Relaxed point defects in ZrO2 (P21/c)

Each is one defect in a periodic cell, named by the atoms that it adds and removes. Nearby atoms may have rearranged, and its site needn't be the most stable one. Unless it was free, the lattice is the bulk crystal's, which may come from another functional.

One interstitial O atom (O33Zr16), relaxed in r2SCAN with the lattice free:
49
Lattice="6.0102 5.2264 -5.2809 10.3116 -0.0126 -0.0168 6.0227 -5.2502 -5.2897" pbc="T T T"
Zr 12.914 0.191 -9.042
Zr 18.096 0.185 -9.036
O 14.621 -0.902 -8.696
O 19.81 -0.906 -8.719
O 16.557 1.307 -8.073
O 11.384 1.311 -8.029
O 11.799 -1.437 -7.837
O 16.966 -1.38 -7.811
O 13.975 1.373 -7.444
O 8.547 0.869 -7.095
Zr 15.426 -0.278 -6.805
Zr 10.272 -0.248 -6.815
O 13.318 0.333 -6.64
Zr 7.348 -2.882 -6.407
Zr 12.519 -2.893 -6.419
Zr 7.337 2.372 -6.399
Zr 12.442 2.43 -6.316
O 14.324 -1.915 -6.138
O 9.064 -1.747 -6.101
O 9.047 3.492 -6.079
O 14.167 3.565 -6.01
O 10.944 -4.001 -5.434
O 16.095 -4.019 -5.401
O 16.049 1.239 -5.43
O 10.874 1.265 -5.374
O 6.257 -1.293 -5.159
O 11.41 -1.303 -5.186
O 6.25 3.947 -5.163
O 11.374 3.937 -5.157
O 8.157 -3.594 -4.595
O 13.258 -3.532 -4.476
O 8.074 1.714 -4.463
O 13.21 1.785 -4.418
Zr 9.833 -2.435 -4.209
Zr 14.984 -2.446 -4.188
Zr 9.788 2.817 -4.155
Zr 14.976 2.821 -4.169
Zr 12.059 0.2 -3.773
Zr 6.906 0.186 -3.748
O 13.794 -0.904 -3.508
O 8.616 -0.96 -3.44
O 5.334 1.299 -2.773
O 10.474 1.322 -2.761
O 5.789 -1.37 -2.51
O 10.967 -1.372 -2.541
O 2.51 0.865 -1.865
O 7.662 0.838 -1.847
Zr 9.394 -0.256 -1.538
Zr 4.225 -0.225 -1.548
